Relaxed surfaces of SiC (P63mc)

Miller indices refer to the conventional cell with roughly a = 3.1 Å, c = 10.1 Å. A slab's termination, or an adsorbate's site, needn't be the most stable one. Unless it was free, the lattice is the bulk crystal's, which may come from another functional.

A (11-20) slab (44 C and 44 Si atoms), relaxed in r2SCAN with the first 40 atoms held:
88
Lattice="5.3306 0 0 0 10.0762 0 0 0 29.1083" pbc="T T F"
Si 0 0 11.476
C 0 1.889 11.476
Si 1.777 2.52 11.476
C 1.777 4.414 11.476
Si 0 5.038 11.476
C 0 6.927 11.476
Si 3.554 7.558 11.476
C 3.554 9.453 11.476
Si 2.665 0 13.015
C 2.665 1.889 13.015
Si 4.442 2.52 13.015
C 4.442 4.414 13.015
Si 2.665 5.038 13.015
C 2.665 6.927 13.015
Si 0.888 7.558 13.015
C 0.888 9.453 13.015
Si 0 0 14.554
C 0 1.889 14.554
Si 1.777 2.52 14.554
C 1.777 4.414 14.554
Si 0 5.038 14.554
C 0 6.927 14.554
Si 3.554 7.558 14.554
C 3.554 9.453 14.554
Si 2.665 0 16.093
C 2.665 1.889 16.093
Si 4.442 2.52 16.093
C 4.442 4.414 16.093
Si 2.665 5.038 16.093
C 2.665 6.927 16.093
Si 0.888 7.558 16.093
C 0.888 9.453 16.093
Si 0 0 17.632
C 0 1.889 17.632
Si 1.777 2.52 17.632
C 1.777 4.414 17.632
Si 0 5.038 17.632
C 0 6.927 17.632
Si 3.554 7.558 17.632
C 3.554 9.453 17.632
C 2.671 1.85 6.836
C 2.66 6.888 6.836
C 4.409 4.343 6.93
C 0.921 9.381 6.93
Si 2.493 0.112 7.069
Si 4.249 2.611 7.113
Si 2.838 5.15 7.069
Si 1.081 7.649 7.113
Si 1.78 2.51 8.328
Si 3.55 7.548 8.328
C 0.018 1.865 8.389
C 1.766 4.395 8.376
Si 0.009 5.023 8.365
C 5.313 6.903 8.389
C 3.564 9.433 8.376
Si 5.322 10.061 8.365
Si 2.654 0.006 9.947
C 2.656 1.896 9.929
Si 4.438 2.523 9.949
C 4.455 4.417 9.944
Si 2.677 5.044 9.947
C 2.674 6.934 9.929
Si 0.892 7.561 9.949
C 0.876 9.455 9.944
Si 2.654 0.006 19.161
C 2.656 1.896 19.179
Si 4.438 2.523 19.159
C 4.455 4.417 19.164
Si 2.677 5.044 19.161
C 2.674 6.934 19.179
Si 0.892 7.561 19.159
C 0.876 9.455 19.164
C 0.018 1.865 20.719
C 1.766 4.395 20.733
Si 0.009 5.023 20.743
C 5.313 6.903 20.719
C 3.564 9.433 20.733
Si 5.322 10.061 20.743
Si 1.78 2.51 20.78
Si 3.55 7.548 20.78
Si 2.493 0.112 22.039
Si 4.249 2.611 21.995
Si 2.838 5.15 22.039
Si 1.081 7.649 21.995
C 4.409 4.343 22.178
C 0.921 9.381 22.178
C 2.671 1.85 22.273
C 2.66 6.888 22.273
